Relaxed point defects in CuLiO2La2Se2 (P4/nmm)

Each is one defect in a periodic cell, named by the atoms that it adds and removes. Nearby atoms may have rearranged, and its site needn't be the most stable one. Unless it was free, the lattice is the bulk crystal's, which may come from another functional.

One interstitial Cu atom (Cu17La32Li16O32Se32, charge +1), loosely relaxed in r2SCAN:
129
Lattice="8.148 8.148 0 -8.148 8.148 0 0 0 17.8973" pbc="T T T"
Cu -0.999 9.168 0
Cu 3.041 9.167 0.001
Se 1.02 1.02 1.436
Se -3.053 5.094 1.441
Se 1.02 5.112 1.445
Se 5.095 5.097 1.441
Se -3.037 9.169 1.448
Se 1.02 13.225 1.446
Se 1.021 9.17 1.474
Se 5.077 9.169 1.45
La -1.047 3.087 3.072
La 3.088 3.09 3.068
La -5.061 7.1 3.069
La -1.01 7.135 3.141
La 3.052 7.136 3.142
La -1.01 11.202 3.14
La 3.052 11.201 3.145
La -1.046 15.247 3.07
O 1.021 3.094 4.262
O -5.052 9.169 4.261
O 7.096 9.167 4.267
O 1.02 15.244 4.266
O -3.049 3.065 4.371
O -5.082 5.099 4.372
O -1.025 5.09 4.373
O 3.067 5.091 4.37
O -3.057 7.123 4.37
O 1.02 7.128 4.378
O 5.099 7.124 4.372
O -1.02 9.168 4.379
O 3.061 9.168 4.379
O -3.056 11.213 4.368
O 1.019 11.21 4.378
O -1.024 13.247 4.375
La -7.122 9.172 5.334
La -3.055 5.094 5.581
La 1.022 5.082 5.566
La 5.091 5.091 5.582
La -3.066 9.169 5.568
La 1.021 9.169 5.592
La 5.105 9.17 5.569
La 1.023 13.252 5.569
Se 2.974 2.975 7.447
Se -1.035 7.113 7.389
Se 3.071 7.12 7.386
Se -1.029 11.222 7.385
Se 3.074 11.223 7.391
Se -0.921 2.952 7.462
Se -5.19 7.228 7.458
Se 7.229 7.233 7.465
Cu 0.956 0.981 8.13
Li 3.057 5.107 8.95
Li 1.018 7.139 8.939
Li -1.01 9.168 8.933
Li 3.042 9.169 8.934
Li 1.019 11.194 8.939
Li -1.012 5.101 8.955
Li -3.047 7.136 8.958
Li 5.076 7.135 8.962
Li -3.042 11.207 8.954
Li 5.077 11.203 8.962
Li -1.014 13.23 8.956
Li 3.055 13.23 8.955
Li 1.031 3.209 9.087
Li -4.943 9.178 9.075
Li 6.944 9.172 9.112
Li 1.026 15.104 9.108
Se 1.018 1.018 10.547
Se -3.055 5.095 10.479
Se 1.023 5.148 10.532
Se 5.094 5.096 10.48
Se -3.003 9.173 10.528
Se 1.016 9.166 10.482
Se 5.02 9.169 10.544
Se 1.019 13.177 10.541
La -1.035 3.071 12.321
La -5.075 7.118 12.32
La -1.016 7.137 12.302
La 3.053 7.135 12.306
La 7.113 7.117 12.322
La -5.076 11.218 12.318
La -1.017 11.2 12.304
La 3.053 11.2 12.307
O -1.017 1.02 13.515
O -3.056 3.06 13.53
O 1.018 3.057 13.513
O -5.091 5.093 13.53
O -1.019 5.096 13.527
O 3.057 5.094 13.53
O -7.13 7.13 13.513
O -3.054 7.128 13.527
O 1.018 7.132 13.524
O 5.091 7.127 13.529
O -5.093 9.168 13.515
O -1.016 9.168 13.524
O 3.052 9.167 13.528
O -3.055 11.208 13.528
O 1.018 11.203 13.525
O -1.02 13.241 13.529
La 1.019 1.02 14.746
La -3.054 5.095 14.762
La 1.018 5.097 14.756
La 5.093 5.093 14.764
La -3.052 9.168 14.75
La 1.017 9.167 14.762
La 5.089 9.167 14.751
La 1.018 13.238 14.756
Se -1.018 3.057 16.428
Se 3.058 3.057 16.429
Se -5.09 7.131 16.429
Se -1.014 7.135 16.425
Se 3.054 7.135 16.424
Se 7.13 7.132 16.429
Se -1.015 11.201 16.424
Se 3.053 11.199 16.425
Cu 1.019 3.069 17.873
Cu -1.011 5.103 17.882
Cu 3.051 5.104 17.882
Cu -3.046 7.138 17.868
Cu 5.085 7.14 17.868
Cu 1.021 7.15 17.877
Cu -5.079 9.166 17.893
Cu 7.118 9.168 17.894
Cu -3.045 11.2 17.868
Cu 1.019 11.188 17.877
Cu 5.087 11.198 17.867
Cu -1.01 13.232 17.882
Cu 3.05 13.232 17.882
Cu 1.02 15.267 17.873

O in place of one Li atom (Cu16La32Li15O33Se32, charge -1), loosely relaxed in r2SCAN:
128
Lattice="8.148 8.148 0 -8.148 8.148 0 0 0 17.8973" pbc="T T T"
Cu -1.044 5.086 0.012
Cu 3.029 5.089 0.016
Cu -5.117 9.162 0.013
Cu -1.047 9.163 0.011
Cu 3.03 9.162 0.012
Cu 7.104 9.161 0.006
Cu -1.045 13.24 0.013
Cu 3.03 13.235 0.015
Se 0.996 1.024 1.459
Se -3.075 5.097 1.46
Se 0.996 5.097 1.46
Se 5.072 5.097 1.46
Se -3.076 9.171 1.461
Se 0.996 9.172 1.46
Se 5.073 9.171 1.459
Se 0.996 13.246 1.459
La -1.035 3.053 3.171
La 3.044 3.058 3.167
La -5.106 7.133 3.164
La -1.038 7.135 3.178
La 3.047 7.139 3.155
La 7.113 7.139 3.17
La -1.038 11.205 3.178
La 3.046 11.203 3.154
O 1.002 3.055 4.368
O -1.036 5.09 4.37
O 3.045 5.108 4.355
O -3.073 7.137 4.382
O 1.012 7.139 4.363
O 5.077 7.14 4.385
O -5.102 9.169 4.382
O -1.041 9.17 4.394
O 3.046 9.171 4.385
O 7.118 9.17 4.394
O -3.072 11.202 4.385
O 1.012 11.202 4.367
O 5.077 11.2 4.388
O 3.044 13.232 4.357
O -1.038 13.251 4.368
O 1.001 15.288 4.365
La 1.015 1.022 5.625
La -3.073 5.098 5.609
La 1.01 5.094 5.608
La 5.074 5.096 5.608
La -3.086 9.168 5.64
La 1.005 9.169 5.602
La 5.088 9.167 5.619
La 1.005 13.254 5.606
Se 3.015 3.124 7.283
Se -5.14 7.068 7.284
Se -0.97 7.071 7.323
Se -0.975 11.265 7.321
Se -1.027 3.037 7.423
Se 3.053 7.146 7.407
Se 7.121 7.149 7.425
Se 3.051 11.191 7.406
Li -3.156 7.356 8.781
Li -1.023 9.167 8.76
Li -3.156 10.976 8.782
Li 1.115 2.941 8.945
Li -5.094 5.125 8.904
Li -1.027 5.097 8.936
Li 3.053 5.063 8.904
Li 1.005 7.111 8.938
Li -7.034 7.245 8.947
Li 3.021 9.168 8.946
Li 1.003 11.224 8.936
Li -1.027 13.236 8.936
Li -3.069 3.07 8.956
Li 5.079 7.116 8.956
Li 7.116 9.167 8.989
O -2.84 9.165 9.117
Se 1.019 5.08 10.49
Se -3.069 5.159 10.467
Se 0.938 9.168 10.466
Se 5.04 9.167 10.501
Se -3.071 13.175 10.464
Se 1.02 13.252 10.49
Se 0.955 1.02 10.583
Se -3.102 9.167 10.921
La -1.03 3.052 12.279
La 3.003 3.07 12.296
La -5.145 7.117 12.296
La -1.027 7.117 12.307
La 3.027 7.122 12.28
La 7.119 7.135 12.281
La -1.029 11.215 12.309
La 3.026 11.211 12.28
O 0.984 3.061 13.538
O -1.04 5.087 13.526
O 3.031 5.102 13.524
O -3.079 7.131 13.53
O 1.007 7.128 13.523
O 5.065 7.129 13.497
O -5.109 9.167 13.524
O 3.032 9.167 13.496
O 7.094 9.168 13.525
O -3.08 11.203 13.533
O 1.007 11.205 13.524
O 5.065 11.205 13.498
O -1.041 13.247 13.526
O 3.032 13.232 13.523
O 0.984 15.273 13.538
O -1.035 9.166 13.553
La 0.993 1.018 14.738
La -3.08 5.091 14.738
La 0.996 5.094 14.75
La 5.068 5.095 14.738
La 1.004 9.166 14.74
La 5.063 9.166 14.731
La 0.996 13.24 14.748
La -3.082 9.166 14.762
Se -1.042 3.051 16.43
Se 3.034 3.056 16.436
Se -5.115 7.125 16.434
Se -1.037 7.125 16.434
Se 3.036 7.13 16.433
Se 7.106 7.128 16.43
Se -1.037 11.205 16.435
Se 3.038 11.198 16.432
Cu 0.996 3.066 17.89
Cu -3.076 7.137 17.89
Cu 0.997 7.136 17.892
Cu 5.073 7.135 17.887
Cu -3.075 11.207 17.891
Cu 1 11.213 17.892
Cu 5.076 11.214 17.888
Cu 0.996 15.287 17.89

O in place of one Li atom (Cu16La32Li15O33Se32, charge -3), loosely relaxed in r2SCAN:
128
Lattice="8.148 8.148 0 -8.148 8.148 0 0 0 17.8973" pbc="T T T"
Cu -0.981 1.033 0.024
Cu 0.989 3.028 0.003
Cu -5.05 5.105 0.024
Cu -0.99 5.107 0.024
Cu 3.096 5.107 0.024
Cu -3.078 7.096 0.006
Cu 5.064 7.103 0.005
Cu -5.06 9.183 0.026
Cu -0.983 9.182 0.015
Cu 3.092 9.178 0.016
Cu -3.086 11.185 0.007
Cu 5.061 11.184 0.005
Cu -0.988 13.255 0.025
Cu 0.988 15.257 0.003
Se -3.033 5.075 1.47
Se 1.041 5.082 1.457
Se -7.108 9.151 1.472
Se -3.026 9.15 1.457
Se 1.041 9.152 1.459
Se 5.11 9.151 1.46
Se -3.032 13.226 1.468
Se 1.041 13.22 1.458
La -0.991 3.031 3.205
La -5.085 7.122 3.204
La -1.002 7.118 3.185
La 3.062 7.121 3.176
La -5.086 11.18 3.206
La -1.003 11.187 3.187
La 3.064 11.186 3.186
La -0.993 15.272 3.201
O 1.031 3.089 4.378
O -0.998 5.095 4.373
O 3.057 5.103 4.355
O -3.022 7.122 4.37
O 1.028 7.127 4.403
O 5.084 7.128 4.357
O -5.023 9.15 4.375
O -1.002 9.153 4.408
O 3.057 9.153 4.401
O 7.097 9.152 4.383
O -3.025 11.182 4.367
O 1.028 11.182 4.404
O 5.09 11.18 4.364
O -0.998 13.212 4.37
O 3.06 13.205 4.362
O 1.032 15.211 4.378
La -3.047 5.071 5.625
La 1.037 5.071 5.635
La -3.057 9.157 5.647
La 5.106 9.154 5.631
La -3.053 13.23 5.622
La 1.033 13.233 5.64
La 1.027 9.155 5.652
La -7.108 9.151 5.77
Se -1.185 3.22 7.337
Se 3.209 3.233 7.279
Se -4.919 6.939 7.269
Se 6.935 6.958 7.301
Se -0.992 7.159 7.443
Se 3.015 7.16 7.427
Se -0.996 11.17 7.443
Se 3.021 11.16 7.432
O 0.901 1.023 7.878
Li -0.743 0.963 8.664
Li 1.284 2.549 8.763
Li -6.593 7.841 8.843
Li 3.046 5.08 8.934
Li 5.088 7.12 8.945
Li 3.041 13.246 8.934
Li -3.053 3.054 8.956
Li -1.003 5.079 8.961
Li 1.018 7.123 8.979
Li -3.109 7.198 8.959
Li -1.015 9.166 8.993
Li 3.062 9.161 8.973
Li -3.12 11.131 8.959
Li 1.017 11.205 8.983
Li -0.985 13.272 8.953
Se -3.064 5.103 10.537
Se 1.03 5.082 10.521
Se 1.033 9.162 10.535
Se 5.112 9.16 10.503
Se -3.059 13.232 10.533
Se 1.036 13.246 10.529
Se -3.007 9.163 10.585
Se 1.001 1.031 10.927
La -1.006 3.042 12.292
La -1.033 7.137 12.288
La 3.059 7.126 12.28
La -5.107 7.157 12.308
La 7.143 7.151 12.291
La -5.107 11.181 12.297
La -1.029 11.205 12.285
La 3.054 11.215 12.281
O -1.023 5.099 13.526
O 3.05 5.099 13.527
O -3.055 7.131 13.542
O 1.017 7.136 13.517
O 5.083 7.133 13.522
O -1.01 9.17 13.537
O 3.047 9.17 13.514
O -3.054 11.208 13.536
O 1.017 11.203 13.522
O 5.081 11.207 13.522
O -1.023 13.24 13.526
O 3.05 13.239 13.534
O 1.013 3.086 13.585
O -5.072 9.171 13.602
O 7.095 9.17 13.587
O 1.012 15.256 13.588
La 1.008 1.024 14.743
La -3.059 5.093 14.733
La 1.011 5.107 14.75
La 5.087 5.099 14.729
La 1.017 9.169 14.732
La 5.073 9.17 14.744
La -3.047 9.172 14.755
La 1.008 13.234 14.752
Se -1.04 3.065 16.444
Se 3.043 3.067 16.445
Se -5.105 7.134 16.448
Se -1.031 7.138 16.436
Se 3.041 7.138 16.434
Se 7.108 7.135 16.443
Se -1.033 11.211 16.435
Se 3.039 11.208 16.435
Cu 0.992 7.104 17.892
Cu 0.989 11.185 17.892

O in place of one La atom (Cu16La31Li16O33Se32, charge -3), relaxed in r2SCAN:
128
Lattice="8.148 8.148 0 -8.148 8.148 0 0 0 17.8973" pbc="T T T"
Cu -3.06 3.086 0.004
Cu -1.057 5.087 0.03
Cu 3.079 5.106 0.032
Cu -3.034 7.11 0.007
Cu 5.07 7.116 0.01
Cu 1.026 7.209 0.003
Cu -0.98 9.147 0.031
Cu 3.026 9.149 0.03
Cu -3.043 11.226 0.006
Cu 1.019 11.222 0.017
Cu -1.029 13.209 0.032
Cu 3.064 13.213 0.031
Se 1.021 1.051 0.79
Se -3.064 5.099 1.482
Se 5.096 5.099 1.477
Se 1.014 5.162 1.46
Se -3.017 9.17 1.467
Se 1.023 9.198 1.495
Se 5.06 9.174 1.468
Se 1.017 13.255 1.473
O -7.136 9.105 2.6
La -0.93 2.965 3.328
La 2.967 2.969 3.325
La -1.045 7.116 3.273
La 3.083 7.117 3.271
La -5.204 7.238 3.343
La 7.235 7.238 3.343
La -1.039 11.239 3.272
La 3.075 11.237 3.275
O 1.019 3.281 4.377
O 1.019 7.141 4.447
O -4.875 9.181 4.401
O 6.911 9.181 4.408
O 1.017 15.071 4.435
O -3.081 3.08 4.474
O -1.037 5.12 4.471
O 3.074 5.122 4.47
O -3.036 7.121 4.476
O 5.069 7.122 4.478
O -1.013 9.176 4.451
O 3.05 9.174 4.452
O -3.031 11.23 4.471
O 1.017 11.206 4.452
O -1.033 13.224 4.479
O 3.069 13.224 4.48
La -3.056 5.1 5.688
La 1.02 5.061 5.698
La 5.094 5.102 5.687
La -3.089 9.176 5.707
La 1.018 9.171 5.656
La 5.123 9.174 5.711
La 1.016 13.276 5.722
Se -1.095 3.133 7.51
Se 3.133 3.135 7.504
Se -5.014 7.053 7.516
Se -0.999 7.148 7.508
Se 3.034 7.148 7.511
Se 7.047 7.051 7.513
Se -1.002 11.184 7.515
Se 3.036 11.184 7.513
Li -0.995 1.017 8.868
Li 1.019 3.032 8.871
Li -7.131 7.151 8.876
Li -5.118 9.168 8.867
Li -3.063 3.07 9.002
Li -5.076 5.083 8.999
Li -1.033 5.1 8.995
Li 3.07 5.1 8.995
Li -3.046 7.113 9.001
Li 1.018 7.127 8.995
Li 5.081 7.112 9.002
Li -1.019 9.164 8.994
Li 3.055 9.164 8.995
Li -3.05 11.218 9.001
Li 1.017 11.2 8.999
Li -1.037 13.231 8.999
Se 1.019 5.087 10.539
Se -7.13 9.164 10.505
Se -3.059 9.165 10.54
Se 5.095 9.163 10.541
Se 1.017 13.24 10.54
Se -3.054 5.09 10.58
Se 5.091 5.09 10.581
Se 1.018 9.162 10.556
La -1.015 3.048 12.274
La -5.096 7.124 12.274
La -1.017 7.124 12.285
La 3.055 7.124 12.285
La -5.096 11.194 12.275
La -1.017 11.197 12.283
La 3.055 11.196 12.283
La -1.015 15.272 12.274
O 1.018 3.044 13.503
O -1.014 5.089 13.502
O 3.052 5.089 13.501
O -3.052 7.127 13.497
O 1.019 7.129 13.51
O 5.09 7.127 13.498
O -5.095 9.159 13.503
O -1.015 9.161 13.512
O 3.053 9.161 13.512
O 7.133 9.16 13.501
O -3.053 11.191 13.5
O 1.018 11.193 13.51
O 5.09 11.191 13.5
O -1.014 13.23 13.499
O 3.052 13.229 13.498
O 1.019 15.273 13.502
La -3.056 5.084 14.729
La 1.019 5.094 14.725
La -7.129 9.157 14.723
La -3.049 9.158 14.729
La 1.018 9.161 14.746
La 5.087 9.158 14.729
La -3.055 13.231 14.728
La 1.019 13.225 14.726
Se -5.044 7.077 16.35
Se -1.053 3.079 16.362
Se -1.012 7.126 16.405
Se 3.052 7.128 16.4
Se -5.057 11.232 16.366
Se -1.012 11.19 16.41
Se 3.05 11.192 16.411
Se -1.066 15.224 16.35
Cu 1.017 15.052 17.739
Cu 1.019 3.354 17.767
Cu -4.831 9.137 17.78
Cu 6.873 9.132 17.78

O in place of one La atom (Cu16La31Li16O33Se32, charge -5), loosely relaxed in r2SCAN:
128
Lattice="8.148 8.148 0 -8.148 8.148 0 0 0 17.8973" pbc="T T T"
Se 1.021 1.021 1.387
Se -3.053 5.095 1.447
Se 1.018 5.137 1.389
Se 5.094 5.095 1.446
Se -3.009 9.168 1.39
Se 5.052 9.172 1.39
Se 1.023 13.201 1.39
Se 1.02 9.171 1.46
La -0.97 3.019 3.197
La 3.021 3.02 3.201
La -1.016 7.129 3.186
La 3.066 7.132 3.192
La -5.128 7.175 3.196
La -1.014 11.215 3.189
La 3.066 11.213 3.195
La -0.97 15.324 3.193
O 1.024 3.249 4.208
O -4.897 9.171 4.208
O 6.95 9.171 4.208
O 1.024 15.097 4.205
O -1.022 5.13 4.367
O 3.073 5.132 4.363
O -3.016 7.126 4.364
O 1.023 7.141 4.391
O 5.069 7.126 4.365
O -1.007 9.171 4.393
O 3.058 9.171 4.397
O -3.014 11.218 4.363
O 1.024 11.204 4.396
O 5.068 11.217 4.367
O -1.021 13.216 4.368
O 3.07 13.215 4.367
La 1.029 5.028 5.58
La -3.052 5.097 5.606
La 5.1 5.1 5.608
La -3.122 9.173 5.585
La 1.028 9.173 5.627
La 5.179 9.17 5.592
La 1.025 13.327 5.59
Se -1.213 3.246 7.327
Se -4.895 6.932 7.326
Se 6.944 6.944 7.338
Se -4.888 11.404 7.313
Se -0.98 7.166 7.446
Se 3.026 7.164 7.449
Se -0.982 11.175 7.446
Se 3.023 11.171 7.45
Li 1.026 2.747 8.314
Li -5.384 9.167 8.343
O -7.118 9.164 8.36
Li -0.715 1.021 8.462
Li -7.12 7.423 8.455
Li -5.092 5.092 8.95
Li -1.011 5.089 8.95
Li 3.051 5.089 8.95
Li -1.017 13.243 8.95
Li -3.054 3.055 8.953
Li -3.056 7.131 8.951
Li 1.02 7.122 8.963
Li 5.095 7.13 8.953
Li -1.027 9.169 8.959
Li 3.064 9.167 8.961
Li -3.057 11.203 8.951
Li 1.019 11.213 8.963
Se 1.018 5.081 10.511
Se -3.076 9.167 10.502
Se 1.016 9.167 10.521
Se 5.107 9.167 10.506
Se 1.019 13.256 10.509
Se -3.056 5.092 10.555
Se 5.09 5.091 10.555
Se 0.999 1.003 11.184
La -1.003 3.026 12.289
La 3.026 3.027 12.282
La -1.035 7.118 12.262
La 3.062 7.117 12.262
La 7.143 7.15 12.295
La -5.122 7.151 12.288
La -1.036 11.211 12.262
La 3.061 11.209 12.263
O -1.023 5.105 13.51
O 3.047 5.103 13.509
O -3.047 7.128 13.509
O 1.013 7.136 13.487
O 5.068 7.126 13.515
O -1.014 9.165 13.486
O 3.037 9.164 13.489
O -3.049 11.199 13.508
O 1.013 11.191 13.487
O 5.071 11.202 13.511
O -1.023 13.221 13.514
O 3.049 13.223 13.51
O 1.014 3.123 13.604
O -5.03 9.164 13.607
O 7.05 9.164 13.619
O 1.013 15.2 13.615
La 1.011 1.015 14.677
La -3.061 5.091 14.702
La 1.011 5.114 14.749
La 5.085 5.088 14.702
La -3.037 9.163 14.743
La 1.01 9.164 14.702
La 5.059 9.164 14.748
La 1.013 13.211 14.753
Se -1.035 3.063 16.412
Se 3.063 3.064 16.412
Se -5.087 7.116 16.412
Se -1.017 7.136 16.39
Se 3.041 7.134 16.392
Se 7.11 7.113 16.414
Se -1.019 11.193 16.389
Se 3.04 11.194 16.394
Cu -3.07 3.085 17.87
Cu 1.012 3.081 17.869
Cu -5.062 5.085 17.888
Cu -1.042 5.095 17.885
Cu 3.079 5.093 17.89
Cu -3.055 7.107 17.869
Cu 5.073 7.109 17.871
Cu 1.011 7.172 17.866
Cu -5.064 9.163 17.89
Cu -0.976 9.165 17.88
Cu 3.016 9.164 17.883
Cu 7.108 9.163 17.888
Cu -3.055 11.229 17.872
Cu 1.008 11.167 17.866
Cu -1.04 13.224 17.889
Cu 1.013 15.257 17.869

O in place of one La atom (Cu16La31Li16O33Se32, charge -4, atomic moments summing to 0.7 μB), relaxed in r2SCAN:
128
Lattice="8.148 8.148 0 -8.148 8.148 0 0 0 17.8973" pbc="T T T"
Se 1.02 1.02 1.374
Se -3.053 5.094 1.426
Se 1.023 5.14 1.38
Se 5.095 5.096 1.427
Se -3.006 9.171 1.382
Se 5.048 9.17 1.382
Se 1.022 13.199 1.381
Se 1.02 9.17 1.455
La -0.983 3.024 3.188
La 3.024 3.024 3.186
La -1.023 7.126 3.193
La 3.064 7.125 3.192
La -5.124 7.165 3.188
La 7.164 7.165 3.187
La -1.023 11.212 3.191
La 3.064 11.212 3.193
O 1.021 3.257 4.183
O -4.891 9.169 4.184
O 6.932 9.168 4.185
O 1.02 15.08 4.184
O -1.033 5.124 4.375
O 3.075 5.125 4.375
O -3.024 7.114 4.375
O 1.02 7.138 4.386
O 5.064 7.115 4.374
O -1.01 9.169 4.387
O 3.05 9.168 4.389
O -3.023 11.223 4.374
O 1.02 11.198 4.386
O 5.064 11.222 4.375
O -1.033 13.212 4.375
O 3.075 13.212 4.377
La 1.022 5.02 5.578
La -3.052 5.094 5.617
La 5.095 5.095 5.618
La -3.127 9.169 5.579
La 1.019 9.168 5.616
La 5.169 9.168 5.58
La 1.019 13.316 5.58
Se -1.17 3.207 7.343
Se -4.94 6.978 7.344
Se 6.98 6.982 7.345
Se -4.942 11.352 7.342
Se -0.992 7.155 7.444
Se 3.031 7.154 7.443
Se -0.994 11.179 7.443
Se 3.03 11.178 7.443
Li -0.808 1.019 8.575
Li 1.018 2.837 8.558
Li -7.129 7.34 8.574
Li -5.307 9.165 8.564
O 1.019 1.018 8.695
Li -3.054 3.058 8.941
Li -5.09 5.094 8.938
Li -1.019 5.091 8.939
Li 3.056 5.089 8.938
Li -3.057 7.128 8.942
Li 5.094 7.127 8.941
Li -1.031 9.167 8.948
Li 3.067 9.166 8.948
Li -3.059 11.204 8.942
Li -1.021 13.242 8.937
Li 1.019 7.117 8.952
Li 1.018 11.216 8.951
Se -3.056 5.092 10.545
Se 1.018 5.057 10.497
Se 5.091 5.092 10.544
Se -3.094 9.165 10.498
Se 1.018 9.167 10.517
Se 5.131 9.167 10.495
Se 1.018 13.278 10.495
Se 1.014 1.018 11.004
La -1.008 3.044 12.287
La 3.041 3.047 12.286
La -5.106 7.14 12.287
La -1.023 7.121 12.264
La 3.059 7.124 12.263
La -1.025 11.208 12.263
La 3.058 11.21 12.263
La -1.008 15.286 12.287
O -1.021 5.101 13.505
O 3.056 5.103 13.505
O -3.048 7.128 13.503
O 1.017 7.133 13.481
O 5.082 7.128 13.503
O -1.016 9.165 13.48
O 3.051 9.167 13.48
O -3.048 11.204 13.502
O 1.016 11.2 13.48
O 5.081 11.204 13.502
O -1.022 13.229 13.505
O 3.054 13.231 13.505
O 1.017 3.086 13.569
O -5.064 9.167 13.568
O 7.097 9.165 13.57
O 1.017 15.247 13.571
La 1.017 1.019 14.733
La -3.058 5.092 14.722
La 1.017 5.106 14.738
La 5.09 5.091 14.724
La -3.043 9.166 14.737
La 1.018 9.166 14.701
La 5.077 9.166 14.739
La 1.016 13.226 14.738
Se -1.03 3.063 16.39
Se 3.062 3.063 16.391
Se -5.085 7.12 16.391
Se -1.013 7.136 16.371
Se 3.044 7.139 16.37
Se 7.115 7.117 16.392
Se -1.012 11.193 16.369
Se 3.043 11.195 16.371
Cu -3.07 3.08 17.859
Cu 1.013 3.088 17.864
Cu -5.067 5.08 17.877
Cu -1.035 5.1 17.879
Cu 3.082 5.102 17.877
Cu -3.049 7.113 17.862
Cu 5.074 7.116 17.861
Cu 1.015 7.178 17.855
Cu -5.058 9.162 17.882
Cu -0.969 9.165 17.874
Cu 3.012 9.165 17.874
Cu 7.101 9.163 17.881
Cu -3.047 11.229 17.86
Cu 1.012 11.164 17.855
Cu -1.032 13.222 17.879
Cu 1.013 15.252 17.863

O in place of one Cu atom (Cu15La32Li16O33Se32, charge -1), loosely relaxed in r2SCAN:
128
Lattice="8.148 8.148 0 -8.148 8.148 0 0 0 17.8973" pbc="T T T"
Se -2.94 8.714 1.332
Se 5.069 5.392 1.441
Se 0.991 5.079 1.475
Se -3.056 5.153 1.456
Se -7.13 9.144 1.454
Se 1.06 9.132 1.476
Se 5.1 9.286 1.459
Se 0.997 13.212 1.458
O -3.137 10.58 1.604
La -0.999 3.034 3.148
La -5.099 7.115 3.144
La 7.131 7.158 3.141
La -5.049 11.2 3.082
La -1.113 11.186 3.081
La -0.995 7.098 3.209
La 3.057 7.146 3.164
La 3.033 11.201 3.155
O -5.066 9.156 4.341
O -1.044 13.234 4.345
O -1.022 1.026 4.409
O 1.02 3.041 4.386
O -1.013 5.058 4.414
O 3.063 5.09 4.368
O -3.064 7.094 4.428
O 1.033 7.123 4.426
O 5.089 7.153 4.398
O -1.043 9.164 4.376
O 3.047 9.18 4.398
O -3.063 11.203 4.429
O 0.996 11.192 4.369
O 5.087 11.201 4.376
O 3.042 13.228 4.382
O 1.014 15.271 4.382
La -3.066 5.069 5.612
La 1.036 5.062 5.604
La 5.092 5.097 5.594
La -7.114 9.165 5.576
La -3.064 9.153 5.609
La 1.002 9.181 5.595
La 5.086 9.172 5.607
La 0.985 13.219 5.565
Se -1.031 3.036 7.416
Se -5.113 7.116 7.408
Se -1.035 7.117 7.413
Se 3.044 7.113 7.413
Se -5.107 11.185 7.415
Se -1.034 11.19 7.411
Se 3.034 11.191 7.413
Se -1.031 15.261 7.405
Li -1.034 5.079 8.942
Li 3.04 5.077 8.945
Li -3.074 7.113 8.945
Li 1 7.113 8.942
Li 5.08 7.111 8.943
Li -5.114 9.148 8.946
Li 3.036 9.148 8.938
Li 7.116 9.146 8.939
Li -1.037 9.151 8.945
Li -3.071 11.189 8.95
Li 0.995 11.191 8.949
Li 5.076 11.188 8.946
Li -1.034 13.226 8.943
Li 3.031 13.23 8.941
Li 0.999 15.259 8.942
Li 1.003 3.037 8.95
Se -3.078 5.076 10.477
Se 1 5.074 10.479
Se -7.15 9.144 10.485
Se -3.079 9.15 10.485
Se 0.995 9.149 10.481
Se 5.074 9.146 10.475
Se -3.072 13.221 10.484
Se 0.992 13.224 10.485
La -1.034 3.032 12.274
La -5.124 7.115 12.29
La -1.046 7.117 12.292
La 3.03 7.113 12.271
La 7.106 7.104 12.3
La -5.111 11.182 12.29
La -1.054 11.181 12.304
La 3.014 11.177 12.259
O 1 3.027 13.492
O -1.046 5.067 13.472
O 3.038 5.083 13.472
O -3.087 7.118 13.503
O 0.997 7.116 13.481
O 5.063 7.116 13.493
O -1.061 9.15 13.526
O 7.113 9.15 13.502
O -5.115 9.151 13.508
O 3.025 9.153 13.483
O -3.084 11.178 13.524
O 0.984 11.18 13.505
O 5.061 11.174 13.463
O -1.051 13.213 13.517
O 3.02 13.205 13.457
O 0.991 15.26 13.495
La -3.099 5.058 14.698
La 1.009 5.061 14.719
La 5.047 5.075 14.749
La 0.994 9.142 14.725
La 5.065 9.15 14.719
La 0.999 13.223 14.737
La -7.144 9.145 14.755
La -3.104 9.149 14.779
Se -0.993 7.031 16.346
Se -1.059 3.022 16.397
Se 3.012 3.084 16.44
Se -5.179 7.062 16.358
Se 7.104 7.116 16.389
Se 3.028 7.168 16.397
Se 3.033 11.188 16.398
Se -1.069 11.105 16.541
Cu -3.124 6.827 17.582
Cu 5.085 7.363 17.834
Cu -3.139 11.681 17.76
Cu -0.965 0.994 17.893
Cu 0.986 3.008 17.877
Cu -3.087 3.143 17.883
Cu -1.007 5.004 17.875
Cu 2.967 5.142 17.864
Cu 1.007 7.083 17.883
Cu -0.914 8.96 17.871
Cu 3.072 9.189 17.891
Cu 1.033 11.16 17.885
Cu 3.002 13.216 17.869
Cu -1.017 13.28 17.882
Cu 1.001 15.271 17.891
